Relaxed structures from a DFT study of Ta on Mo's site beside an adatom of H in free-standing monolayer 2H-MoS2

They can include metastable forms and reference structures, such as a clean host or a free molecule. Learned potentials proposed many of the starting structures, and made any amorphous part.

A slab (HMo35S72Ta, charge -2), relaxed in r2SCAN+rVV10:
109
Lattice="19.0338 0 0 -9.5169 16.4837 0 0 0 19" pbc="T T F"
S 7.897 10.055 7.339
S 11.138 10.055 7.339
S 3.17 1.829 7.412
S 6.341 1.822 7.403
S 9.517 1.822 7.397
S 12.694 1.822 7.402
S 15.865 1.829 7.411
S 0.001 1.858 7.4
S -1.585 4.588 7.399
S 1.586 4.588 7.399
S 4.752 4.576 7.394
S 7.926 4.57 7.384
S 11.109 4.57 7.383
S 14.283 4.576 7.393
S -3.164 7.331 7.392
S 0.001 7.333 7.398
S 3.165 7.331 7.392
S 6.33 7.318 7.375
S 9.517 7.317 7.365
S 12.705 7.317 7.374
S -4.751 10.079 7.395
S -1.583 10.078 7.404
S 1.584 10.078 7.404
S 4.752 10.079 7.396
S -6.364 12.828 7.439
S -3.183 12.82 7.418
S 0 12.818 7.41
S 3.183 12.82 7.418
S 6.365 12.828 7.439
S 9.517 12.852 7.439
S -7.911 15.535 7.434
S 7.912 15.535 7.434
S -4.757 15.557 7.417
S -1.587 15.558 7.408
S 1.587 15.558 7.408
S 4.757 15.557 7.416
Mo 9.518 10.946 8.821
Mo 7.931 2.744 8.948
Mo 11.104 2.744 8.947
Mo 6.343 5.495 8.939
Mo 9.517 5.49 8.928
Mo 12.692 5.495 8.939
Mo -4.754 8.241 8.942
Mo 4.755 8.241 8.942
Mo 7.924 8.236 8.913
Mo 11.111 8.236 8.913
Mo 6.351 10.971 8.948
Mo 12.684 10.97 8.948
Ta 0 0.013 8.992
Mo 3.199 0.009 8.975
Mo 15.836 0.009 8.975
Mo -1.596 2.772 8.965
Mo 1.596 2.772 8.965
Mo 4.76 2.752 8.956
Mo 14.275 2.752 8.956
Mo -3.171 5.505 8.95
Mo 0 5.506 8.955
Mo 3.172 5.505 8.951
Mo -1.584 8.245 8.955
Mo 1.585 8.245 8.955
Mo -3.17 10.982 8.962
Mo 0 10.986 8.964
Mo 3.171 10.982 8.962
Mo -4.76 13.735 8.982
Mo -1.585 13.73 8.967
Mo 1.586 13.73 8.967
Mo 4.761 13.735 8.982
Mo 7.956 13.724 9.044
Mo 11.078 13.723 9.044
Mo -3.167 16.477 8.965
Mo 0 16.478 8.959
Mo 3.168 16.477 8.964
S 6.349 1.836 10.509
S 9.517 1.835 10.505
S 12.686 1.836 10.509
S 15.855 1.85 10.519
S 0 1.887 10.547
S 3.18 1.85 10.52
S -1.591 4.6 10.514
S 1.591 4.6 10.514
S 4.763 4.589 10.503
S 7.934 4.585 10.492
S 11.1 4.585 10.492
S 14.272 4.589 10.503
S -3.176 7.332 10.506
S 0 7.332 10.512
S 3.177 7.332 10.506
S 6.353 7.332 10.49
S 9.517 7.332 10.466
S 12.682 7.332 10.489
S -4.767 10.062 10.505
S -1.585 10.068 10.519
S 1.586 10.068 10.519
S 4.768 10.062 10.506
S 7.975 10.084 10.463
S 11.06 10.083 10.463
S -6.33 12.785 10.541
S -3.169 12.81 10.524
S 0 12.815 10.521
S 3.17 12.81 10.524
S 6.331 12.786 10.541
S -4.745 15.57 10.533
S -1.582 15.564 10.519
S 1.583 15.565 10.519
S 4.745 15.57 10.532
S -7.889 15.588 10.568
S 7.89 15.588 10.568
S 9.517 12.999 10.796
H 9.516 14.114 11.661

A slab (HMo35S72Ta, charge -2), relaxed in r2SCAN+rVV10:
109
Lattice="19.0338 0 0 -9.5169 16.4837 0 0 0 19" pbc="T T F"
S 3.174 1.86 7.34
S -4.707 15.537 7.323
S -0.006 1.832 7.415
S 6.351 1.834 7.361
S 9.525 1.83 7.378
S 12.695 1.829 7.396
S 15.866 1.827 7.415
S -1.586 4.579 7.409
S 1.581 4.582 7.394
S 4.756 4.595 7.374
S 7.933 4.587 7.381
S 11.107 4.583 7.393
S 14.28 4.581 7.404
S -3.172 7.331 7.405
S -0.002 7.326 7.4
S 3.168 7.332 7.391
S 6.342 7.332 7.393
S 9.518 7.335 7.401
S 12.69 7.334 7.406
S -4.765 10.084 7.412
S -1.584 10.068 7.398
S 1.586 10.07 7.395
S 4.757 10.074 7.399
S 7.929 10.078 7.408
S 11.104 10.085 7.417
S -6.366 12.828 7.433
S -3.17 12.807 7.388
S 0.007 12.809 7.385
S 3.176 12.815 7.397
S 6.347 12.816 7.414
S 9.526 12.832 7.449
S -7.93 15.528 7.423
S -1.564 15.555 7.365
S 1.593 15.56 7.385
S 4.758 15.562 7.402
S 7.925 15.555 7.432
Mo 3.242 0.005 8.817
Mo 7.933 2.748 8.924
Mo 11.103 2.745 8.942
Mo 1.601 2.753 8.948
Mo 4.757 2.755 8.91
Mo 3.173 5.501 8.942
Mo 6.341 5.495 8.939
Mo 9.516 5.495 8.945
Mo 0.003 10.986 8.95
Mo -1.577 13.73 8.934
Mo 1.585 13.73 8.945
Mo -4.74 13.754 8.935
Mo -3.155 16.474 8.904
Mo 0.003 16.478 8.932
Mo 3.165 16.477 8.95
Mo 14.273 2.748 8.958
Mo 17.438 2.76 8.973
Mo -3.171 5.502 8.96
Mo 0.004 5.501 8.958
Mo 12.69 5.496 8.954
Mo -4.756 8.247 8.961
Mo -1.582 8.244 8.958
Mo 1.585 8.243 8.952
Mo 4.753 8.241 8.95
Mo 7.924 8.24 8.955
Mo 11.102 8.245 8.962
Mo -6.344 10.991 8.977
Mo -3.162 10.987 8.956
Mo 3.168 10.984 8.953
Mo 6.333 10.982 8.964
Mo 9.508 10.977 8.974
Mo 4.749 13.73 8.961
Mo 7.912 13.713 8.993
Mo 11.083 13.741 9.045
Ta -9.502 16.468 9.034
Mo 6.319 16.481 8.971
S 3.179 1.775 10.452
S 6.339 1.824 10.46
S 9.508 1.828 10.487
S 12.68 1.828 10.504
S 15.852 1.834 10.521
S -1.585 4.593 10.519
S 1.6 4.578 10.503
S 4.755 4.565 10.489
S 7.925 4.57 10.49
S 11.098 4.575 10.501
S 14.274 4.581 10.512
S -3.17 7.332 10.515
S 0.005 7.329 10.514
S 3.171 7.322 10.505
S 6.337 7.316 10.504
S 9.512 7.32 10.507
S 12.69 7.326 10.513
S -4.747 10.077 10.519
S -1.578 10.076 10.513
S 1.584 10.072 10.509
S 4.747 10.064 10.513
S 7.915 10.059 10.523
S 11.102 10.069 10.527
S -6.305 12.819 10.535
S -3.165 12.834 10.495
S -0.002 12.821 10.499
S 3.16 12.815 10.509
S 6.318 12.803 10.532
S -4.771 15.594 10.462
S -1.589 15.567 10.483
S 1.575 15.564 10.498
S 4.733 15.562 10.519
S 0.007 1.884 10.553
S 9.491 12.791 10.556
S 7.871 15.547 10.565
S -8.061 15.449 10.815
H 10.015 14.867 11.677

A slab (HMo35S72Ta, charge -2, net moment 2 μB), relaxed in r2SCAN+rVV10:
109
Lattice="19.0338 0 0 -9.5169 16.4837 0 0 0 19" pbc="T T F"
S 3.174 1.829 7.411
S 6.343 1.824 7.404
S 9.517 1.822 7.4
S 12.691 1.823 7.404
S 15.86 1.829 7.411
S 0 1.857 7.396
S -1.586 4.586 7.401
S 1.586 4.586 7.401
S 4.754 4.575 7.398
S 7.929 4.572 7.392
S 11.105 4.572 7.392
S 14.28 4.575 7.398
S -3.17 7.331 7.4
S 0 7.33 7.404
S 3.169 7.331 7.4
S 6.333 7.319 7.39
S 9.517 7.318 7.385
S 12.701 7.319 7.39
S -4.756 10.077 7.41
S -1.585 10.077 7.409
S 1.585 10.077 7.409
S 4.756 10.077 7.41
S 7.907 10.059 7.373
S 11.127 10.059 7.373
S -6.35 12.824 7.436
S -3.176 12.82 7.419
S 0 12.817 7.412
S 3.176 12.82 7.419
S 6.35 12.824 7.436
S -7.904 15.54 7.42
S 7.905 15.54 7.42
S -4.752 15.559 7.416
S -1.584 15.561 7.409
S 1.584 15.561 7.409
S 4.752 15.559 7.416
S 9.517 12.825 7.472
Mo 6.343 5.491 8.946
Mo 9.517 5.489 8.94
Mo 12.69 5.491 8.946
Mo 7.924 8.231 8.936
Mo 11.11 8.231 8.936
Mo 9.517 10.927 8.893
Ta 0 0.006 8.979
Mo 3.198 0.007 8.973
Mo 15.836 0.007 8.972
Mo 4.76 2.749 8.956
Mo 7.932 2.745 8.951
Mo 11.102 2.745 8.95
Mo 14.273 2.749 8.956
Mo -1.598 2.766 8.961
Mo 1.598 2.766 8.961
Mo -3.171 5.501 8.953
Mo 0 5.501 8.956
Mo 3.171 5.501 8.953
Mo -4.757 8.239 8.953
Mo -1.586 8.244 8.958
Mo 1.586 8.244 8.958
Mo 4.757 8.239 8.953
Mo -6.342 10.985 8.968
Mo -3.17 10.985 8.967
Mo 0 10.988 8.965
Mo 3.17 10.985 8.967
Mo 6.342 10.985 8.968
Mo -7.918 13.73 9.018
Mo -4.754 13.734 8.98
Mo -1.583 13.734 8.967
Mo 1.583 13.734 8.967
Mo 4.754 13.734 8.98
Mo 7.918 13.73 9.018
Mo -3.166 16.478 8.964
Mo 0 16.48 8.96
Mo 3.166 16.478 8.964
S 3.18 1.846 10.515
S 6.348 1.835 10.509
S 9.517 1.832 10.506
S 12.686 1.835 10.508
S 15.853 1.846 10.514
S 0 1.876 10.538
S -1.59 4.593 10.512
S 1.589 4.593 10.512
S 4.761 4.582 10.504
S 7.934 4.58 10.498
S 11.1 4.58 10.498
S 14.273 4.582 10.504
S -3.175 7.327 10.509
S 0 7.327 10.511
S 3.175 7.327 10.509
S 6.346 7.321 10.499
S 9.517 7.32 10.487
S 12.687 7.321 10.499
S -4.758 10.061 10.515
S -1.584 10.069 10.518
S 1.584 10.069 10.518
S 4.757 10.061 10.515
S 7.943 10.06 10.492
S 11.091 10.06 10.492
S -6.322 12.8 10.542
S -3.165 12.815 10.524
S 0 12.816 10.52
S 3.165 12.815 10.524
S 6.322 12.8 10.542
S -4.741 15.571 10.529
S -1.58 15.567 10.518
S 1.58 15.567 10.518
S 4.741 15.571 10.528
S -7.888 15.583 10.555
S 7.888 15.583 10.554
S 9.517 12.927 10.695
H 9.517 13.958 11.627

A slab (HMo35S72Ta), relaxed in r2SCAN+rVV10:
109
Lattice="19.0338 0 0 -9.5169 16.4837 0 0 0 19" pbc="T T F"
S 3.188 1.834 7.949
S 6.349 1.831 7.948
S 9.512 1.832 7.945
S 12.674 1.836 7.942
S 0.026 1.882 7.917
S 15.819 1.858 7.925
S -1.588 4.593 7.942
S 1.597 4.592 7.947
S 4.762 4.582 7.949
S 7.929 4.58 7.948
S 11.097 4.583 7.946
S 14.265 4.591 7.944
S -3.172 7.329 7.947
S 0.002 7.328 7.948
S 3.174 7.33 7.946
S 6.344 7.325 7.948
S 9.515 7.326 7.948
S 12.687 7.33 7.946
S -4.753 10.07 7.947
S -1.583 10.072 7.946
S 1.587 10.072 7.946
S 4.756 10.067 7.944
S 7.93 10.068 7.947
S 11.106 10.069 7.947
S -6.335 12.81 7.947
S -3.167 12.817 7.947
S 0.002 12.817 7.945
S 3.172 12.817 7.943
S 6.339 12.804 7.942
S 9.523 12.806 7.946
S -7.895 15.548 7.924
S 7.901 15.522 7.915
S -4.745 15.565 7.947
S -1.582 15.565 7.945
S 1.584 15.566 7.943
S 4.746 15.563 7.937
Mo 3.195 0.003 9.504
Mo 9.518 0 9.501
Mo 12.685 0.001 9.498
H 17.393 0.948 9.494
Mo 7.932 2.748 9.504
Mo 11.095 2.749 9.501
Mo -1.594 2.779 9.5
Mo 1.614 2.767 9.504
Mo 4.767 2.75 9.505
Mo 14.251 2.762 9.499
Mo -3.176 5.499 9.502
Mo 0.001 5.498 9.504
Mo 3.177 5.505 9.505
Mo 6.346 5.496 9.505
Mo 9.514 5.496 9.504
Mo 12.683 5.501 9.502
Mo -4.758 8.241 9.503
Mo -1.584 8.242 9.504
Mo 1.588 8.242 9.504
Mo 4.758 8.242 9.504
Mo 7.93 8.24 9.504
Mo 11.102 8.241 9.504
Mo -6.337 10.982 9.504
Mo -3.167 10.986 9.503
Mo 0.003 10.987 9.502
Mo 3.173 10.987 9.501
Mo 6.338 10.98 9.502
Mo 9.518 10.981 9.503
Mo -4.751 13.732 9.504
Mo -1.581 13.734 9.502
Mo 1.587 13.734 9.499
Mo 4.757 13.734 9.498
Mo 7.928 13.703 9.5
Mo 11.111 13.715 9.502
Ta -9.492 16.47 9.5
Mo -3.163 16.481 9.504
Mo 6.313 16.474 9.497
S 3.187 1.833 11.06
S 6.351 1.83 11.06
S 9.515 1.831 11.058
S 12.676 1.834 11.056
S 0.022 1.88 11.085
S 15.819 1.855 11.071
S -1.59 4.591 11.062
S 1.595 4.591 11.062
S 4.762 4.582 11.061
S 7.93 4.579 11.06
S 11.098 4.581 11.058
S 14.265 4.589 11.058
S -3.172 7.327 11.059
S 0.002 7.328 11.06
S 3.174 7.331 11.063
S 6.345 7.326 11.061
S 9.515 7.326 11.06
S 12.687 7.329 11.06
S -4.753 10.07 11.06
S -1.582 10.072 11.06
S 1.588 10.074 11.059
S 4.755 10.07 11.06
S 7.929 10.069 11.059
S 11.106 10.07 11.06
S -6.336 12.811 11.06
S -3.166 12.817 11.059
S 0.004 12.819 11.058
S 3.173 12.819 11.055
S 6.338 12.806 11.057
S 9.521 12.808 11.058
S -7.897 15.548 11.08
S 7.9 15.523 11.083
S -4.746 15.565 11.061
S -1.58 15.565 11.059
S 1.586 15.566 11.055
S 4.746 15.564 11.058

A slab (HMo35S72Ta), relaxed in HSE06:
109
Lattice="18.902 0 0 -9.451 16.3696 0 0 0 19" pbc="T T F"
S 12.587 1.822 7.95
S 15.71 1.843 7.937
S 0.022 1.874 7.924
S -1.579 4.564 7.946
S 3.152 7.28 7.95
S 4.722 9.999 7.949
S 6.293 12.715 7.95
S -7.834 15.436 7.926
S 7.838 15.414 7.923
S 4.71 15.455 7.946
S 3.165 1.821 7.954
S 6.306 1.818 7.951
S 9.447 1.819 7.95
S 7.875 4.548 7.951
S 1.585 4.561 7.951
S 4.729 4.551 7.952
S 11.021 4.55 7.951
S 14.167 4.558 7.951
S -3.15 7.279 7.951
S 0.002 7.278 7.952
S 6.3 7.275 7.952
S 9.449 7.275 7.951
S 12.599 7.279 7.951
S -4.72 10.001 7.951
S -1.572 10.003 7.951
S 1.576 10.003 7.951
S 7.874 9.999 7.952
S 11.029 10 7.952
S -6.291 12.72 7.952
S -3.145 12.728 7.951
S 0.002 12.729 7.95
S 3.149 12.729 7.951
S 9.456 12.718 7.953
S -4.711 15.457 7.951
S -1.57 15.457 7.95
S 1.572 15.458 7.951
Mo 3.177 0.003 9.5
Mo 9.451 0 9.499
Mo 12.595 0 9.499
H 17.264 0.945 9.503
Mo 1.604 2.75 9.5
Mo 4.735 2.731 9.5
Mo 7.877 2.729 9.499
Mo 11.017 2.73 9.499
Mo 14.151 2.743 9.499
Mo -1.585 2.766 9.5
Mo -3.154 5.462 9.499
Mo 0 5.462 9.5
Mo 3.155 5.467 9.5
Mo 6.302 5.458 9.5
Mo 9.448 5.458 9.499
Mo 12.595 5.463 9.499
Mo -4.725 8.184 9.499
Mo -1.573 8.186 9.5
Mo 1.577 8.186 9.5
Mo 4.724 8.185 9.5
Mo 7.874 8.183 9.5
Mo 11.025 8.184 9.499
Mo -6.293 10.905 9.5
Mo -3.145 10.91 9.499
Mo 0.002 10.912 9.499
Mo 3.15 10.91 9.499
Mo 6.293 10.903 9.499
Mo 9.452 10.904 9.5
Mo -4.718 13.636 9.5
Mo -1.57 13.638 9.499
Mo 1.575 13.639 9.498
Mo 4.721 13.639 9.499
Mo 7.871 13.606 9.5
Mo 11.036 13.617 9.5
Ta -9.423 16.353 9.5
Mo -3.14 16.367 9.499
Mo 6.262 16.359 9.5
S 3.165 1.821 11.046
S 6.306 1.818 11.048
S 9.447 1.819 11.047
S 12.586 1.822 11.048
S 7.875 4.548 11.047
S 1.585 4.561 11.049
S 4.729 4.551 11.047
S 11.021 4.55 11.047
S 14.166 4.559 11.048
S -3.15 7.279 11.048
S 0.002 7.279 11.048
S 3.152 7.28 11.05
S 6.3 7.275 11.048
S 9.449 7.275 11.047
S 12.599 7.279 11.048
S -4.72 10 11.048
S -1.572 10.003 11.048
S 1.576 10.003 11.048
S 4.722 9.999 11.049
S 7.874 9.998 11.047
S 11.029 9.999 11.048
S -6.291 12.72 11.048
S -3.145 12.728 11.048
S 0.002 12.729 11.048
S 3.148 12.729 11.047
S 6.293 12.716 11.049
S 9.456 12.718 11.047
S -4.711 15.457 11.049
S -1.57 15.457 11.048
S 1.571 15.458 11.047
S 15.709 1.844 11.062
S 0.021 1.874 11.077
S -1.579 4.564 11.053
S -7.833 15.436 11.074
S 7.839 15.413 11.077
S 4.708 15.455 11.053

A slab (HMo35S72Ta), relaxed in HSE06:
109
Lattice="18.902 0 0 -9.451 16.3696 0 0 0 19" pbc="T T F"
S 3.169 1.817 7.334
S 6.315 1.813 7.326
S 9.46 1.813 7.327
S 12.606 1.814 7.335
S 15.749 1.824 7.34
S 0.017 1.865 7.306
S 4.739 4.544 7.326
S 7.886 4.541 7.326
S 11.034 4.541 7.328
S 14.182 4.546 7.33
S -1.569 4.553 7.33
S 1.593 4.556 7.325
S -3.14 7.274 7.324
S 0.011 7.274 7.324
S 3.162 7.274 7.324
S 6.311 7.268 7.327
S 9.46 7.267 7.328
S 12.611 7.269 7.327
S -4.711 9.995 7.325
S -1.562 9.999 7.323
S 1.586 9.999 7.324
S 4.733 9.992 7.329
S 7.884 9.992 7.336
S 11.039 9.991 7.332
S -6.282 12.715 7.331
S -3.135 12.724 7.325
S 0.012 12.725 7.324
S 3.161 12.726 7.332
S 6.304 12.707 7.335
S 9.465 12.708 7.342
S -7.816 15.432 7.307
S -4.698 15.452 7.326
S -1.56 15.452 7.324
S 1.579 15.454 7.328
S 4.716 15.457 7.334
S 7.856 15.436 7.372
Ta 0.069 0.027 8.876
Mo 15.697 0.02 8.896
Mo -1.58 2.744 8.882
Mo 1.602 2.75 8.879
Mo 4.744 2.726 8.875
Mo 7.887 2.723 8.874
Mo 11.031 2.724 8.878
Mo 14.177 2.733 8.884
Mo 9.46 5.45 8.875
Mo -3.143 5.462 8.876
Mo 0.013 5.46 8.875
Mo 3.165 5.461 8.874
Mo 6.312 5.451 8.874
Mo 12.608 5.453 8.876
Mo -4.713 8.18 8.874
Mo -1.564 8.182 8.872
Mo 1.586 8.183 8.873
Mo 4.734 8.176 8.876
Mo 7.885 8.172 8.879
Mo 11.037 8.174 8.877
Mo -6.282 10.898 8.877
Mo -3.136 10.906 8.873
Mo 0.012 10.908 8.872
Mo 3.158 10.903 8.876
Mo 6.299 10.893 8.885
Mo 9.466 10.893 8.886
Mo -7.854 13.611 8.883
Mo -4.705 13.632 8.876
Mo -1.561 13.633 8.873
Mo 1.581 13.635 8.876
Mo 4.731 13.633 8.884
Mo 7.876 13.566 8.897
Mo -6.258 16.364 8.879
Mo -3.129 16.362 8.874
Mo 0.008 16.363 8.875
Mo 3.143 16.36 8.884
S 3.173 1.82 10.421
S 6.316 1.813 10.422
S 9.457 1.813 10.424
S 12.598 1.818 10.429
S 15.748 1.844 10.434
S 4.739 4.545 10.422
S 7.885 4.54 10.422
S 11.033 4.543 10.424
S -1.568 4.561 10.425
S 1.594 4.561 10.425
S 14.181 4.555 10.426
S -3.138 7.277 10.423
S 0.011 7.276 10.422
S 3.16 7.273 10.423
S 6.309 7.265 10.424
S 9.462 7.264 10.425
S 12.613 7.27 10.424
S -4.707 9.994 10.424
S -1.562 9.999 10.421
S 1.583 9.997 10.423
S 4.725 9.985 10.428
S 7.884 9.983 10.43
S 11.046 9.985 10.428
S -6.274 12.713 10.426
S -3.133 12.723 10.422
S 0.009 12.723 10.423
S 3.152 12.721 10.425
S 6.288 12.694 10.441
S 9.482 12.698 10.436
S 4.697 15.45 10.441
S 7.857 15.437 10.351
S -4.693 15.451 10.426
S -1.561 15.451 10.423
S 1.57 15.45 10.428
S 0.02 1.873 10.451
S -7.808 15.432 10.452
H 7.756 15.377 11.694

A slab (HMo35S72Ta, charge -1, net moment 1 μB), relaxed in HSE06:
109
Lattice="18.902 0 0 -9.451 16.3696 0 0 0 19" pbc="T T F"
S 4.688 15.432 7.349
S 0.008 1.836 7.405
S 3.151 1.817 7.411
S 6.298 1.816 7.39
S 9.446 1.816 7.376
S 12.596 1.819 7.369
S 15.75 1.856 7.355
S 4.724 4.547 7.397
S 7.873 4.547 7.386
S -1.568 4.554 7.395
S 1.581 4.552 7.402
S 11.025 4.551 7.377
S 14.178 4.563 7.375
S -3.144 7.281 7.386
S 0.006 7.277 7.395
S 3.153 7.278 7.398
S 6.3 7.276 7.397
S 9.449 7.277 7.39
S 12.604 7.28 7.383
S -4.72 10.003 7.389
S -1.57 10.002 7.389
S 1.58 10.001 7.395
S 4.73 10.003 7.406
S 7.874 10.004 7.408
S 11.028 10.003 7.397
S -6.297 12.725 7.401
S -3.148 12.727 7.389
S 0.001 12.724 7.385
S 3.156 12.722 7.397
S 6.316 12.726 7.429
S 9.445 12.731 7.433
S -7.853 15.444 7.411
S 1.559 15.447 7.37
S 7.856 15.431 7.444
S -4.719 15.455 7.396
S -1.577 15.452 7.381
Mo 15.677 0.039 8.861
Mo -1.585 2.745 8.949
Mo 4.732 2.729 8.945
Mo 7.878 2.725 8.93
Mo 11.023 2.728 8.917
Mo 14.172 2.742 8.914
Mo -3.15 5.467 8.933
Mo 0.003 5.465 8.946
Mo 3.154 5.464 8.947
Mo 6.303 5.455 8.94
Mo 9.452 5.454 8.93
Mo 12.602 5.459 8.925
Mo -4.72 8.185 8.934
Mo -1.572 8.188 8.939
Mo 1.577 8.187 8.945
Mo 4.726 8.183 8.948
Mo 7.877 8.179 8.946
Mo 11.031 8.179 8.937
Mo -6.288 10.904 8.944
Mo -3.144 10.909 8.937
Mo 0.002 10.911 8.939
Mo 3.148 10.909 8.948
Mo -4.714 13.634 8.944
Mo -1.57 13.636 8.933
Mo 1.572 13.637 8.932
Mo 4.724 13.634 8.949
Mo -3.139 16.363 8.937
Mo -0.002 16.364 8.924
Mo 3.13 16.36 8.909
Ta 0.012 0 9.003
Mo 3.182 -0.001 8.957
Mo 1.591 2.748 8.96
Mo 6.298 10.903 8.963
Mo 9.457 10.895 8.956
Mo -7.857 13.612 8.967
Mo 7.881 13.605 9.01
S 3.165 1.824 10.498
S 6.312 1.815 10.484
S 9.457 1.815 10.47
S 12.599 1.815 10.455
S 15.737 1.815 10.462
S 0.002 1.879 10.536
S 4.732 4.548 10.491
S 7.882 4.541 10.48
S 11.03 4.541 10.471
S 14.173 4.548 10.473
S -1.583 4.562 10.49
S 1.581 4.565 10.5
S -3.149 7.278 10.484
S -0.001 7.281 10.492
S 3.151 7.278 10.495
S 6.303 7.268 10.492
S 9.458 7.265 10.484
S 12.607 7.269 10.479
S -4.714 9.996 10.487
S -1.572 10.003 10.487
S 1.571 10.004 10.493
S 4.717 9.994 10.501
S 7.879 9.986 10.503
S 11.042 9.986 10.492
S -6.275 12.711 10.501
S -3.138 12.726 10.486
S 0.002 12.731 10.483
S 3.141 12.733 10.49
S 6.272 12.71 10.52
S 9.477 12.688 10.515
S -7.806 15.433 10.538
S -4.697 15.453 10.494
S -1.565 15.455 10.48
S 1.571 15.46 10.472
S 4.713 15.478 10.46
S 7.954 15.364 10.723
H 8.816 14.832 11.651

A slab (HMo35S72Ta, charge -1, net moment 1 μB), relaxed in HSE06:
109
Lattice="18.902 0 0 -9.451 16.3696 0 0 0 19" pbc="T T F"
S -0.004 1.866 7.329
S 15.727 1.881 7.335
S -3.145 7.288 7.349
S 0.003 7.284 7.35
S -4.712 10.001 7.349
S -1.569 10.007 7.35
S -3.141 12.729 7.35
S 9.494 12.679 7.336
S -7.836 15.432 7.329
S 3.15 1.818 7.361
S 6.3 1.817 7.353
S 9.448 1.82 7.355
S 12.595 1.83 7.364
S 4.724 4.547 7.353
S 7.874 4.546 7.354
S -1.579 4.57 7.355
S 1.578 4.561 7.35
S 11.024 4.551 7.355
S 14.17 4.574 7.353
S 3.15 7.278 7.352
S 6.3 7.272 7.355
S 9.453 7.271 7.355
S 12.608 7.279 7.351
S 1.575 10.004 7.352
S 4.723 9.996 7.357
S 7.883 9.992 7.364
S 11.046 9.984 7.353
S -6.282 12.717 7.355
S 0.001 12.731 7.352
S 3.142 12.727 7.357
S 6.283 12.707 7.367
S 7.804 15.418 7.43
S -4.711 15.455 7.35
S -1.573 15.458 7.352
S 1.567 15.461 7.357
S 4.695 15.456 7.366
Ta 0.045 0.026 8.89
Mo 9.444 0 8.902
Mo 12.578 0.005 8.91
Mo 15.644 0.126 8.917
Mo 4.728 2.729 8.9
Mo 7.873 2.727 8.901
Mo 11.019 2.735 8.904
Mo 1.582 2.754 8.901
Mo 14.169 2.77 8.909
Mo 17.302 2.76 8.905
Mo -3.153 5.481 8.901
Mo 0.004 5.472 8.9
Mo 3.151 5.463 8.9
Mo 6.299 5.454 8.901
Mo 9.449 5.455 8.901
Mo 12.598 5.47 8.902
Mo -4.717 8.189 8.9
Mo -1.571 8.192 8.899
Mo 1.575 8.188 8.9
Mo 4.722 8.179 8.902
Mo 7.878 8.174 8.904
Mo 11.037 8.175 8.902
Mo -6.281 10.898 8.902
Mo -3.141 10.913 8.899
Mo 0.001 10.913 8.9
Mo 3.143 10.908 8.904
Mo 6.293 10.89 8.91
Mo 9.484 10.885 8.909
Mo 7.932 13.485 8.917
Mo -4.71 13.636 8.9
Mo -1.572 13.639 8.9
Mo 1.568 13.637 8.904
Mo 4.701 13.627 8.911
Mo 11.042 13.603 8.905
Mo -6.275 16.362 8.902
Mo -3.144 16.366 8.9
S 7.799 15.415 10.326
S 3.153 1.82 10.441
S 6.3 1.817 10.447
S 9.445 1.82 10.449
S 4.724 4.547 10.447
S 7.873 4.545 10.447
S -1.576 4.574 10.448
S 11.023 4.553 10.449
S 0.002 7.284 10.449
S 3.148 7.276 10.449
S 6.299 7.269 10.449
S 9.455 7.269 10.45
S -1.57 10.006 10.449
S -6.277 12.717 10.449
S -3.141 12.728 10.449
S -1.575 15.457 10.449
S 12.59 1.835 10.451
S -0.002 1.866 10.47
S 15.73 1.899 10.484
S 1.579 4.563 10.45
S 14.17 4.581 10.454
S -3.144 7.29 10.451
S 12.609 7.28 10.451
S -4.71 10.001 10.451
S 1.571 10.002 10.45
S 4.717 9.989 10.453
S 7.885 9.985 10.451
S 11.053 9.98 10.454
S -0.003 12.729 10.45
S 3.135 12.723 10.455
S 6.275 12.694 10.459
S 9.51 12.672 10.485
S -7.836 15.435 10.47
S -4.71 15.455 10.45
S 1.558 15.459 10.453
S 4.68 15.457 10.459
H 7.768 15.399 11.671
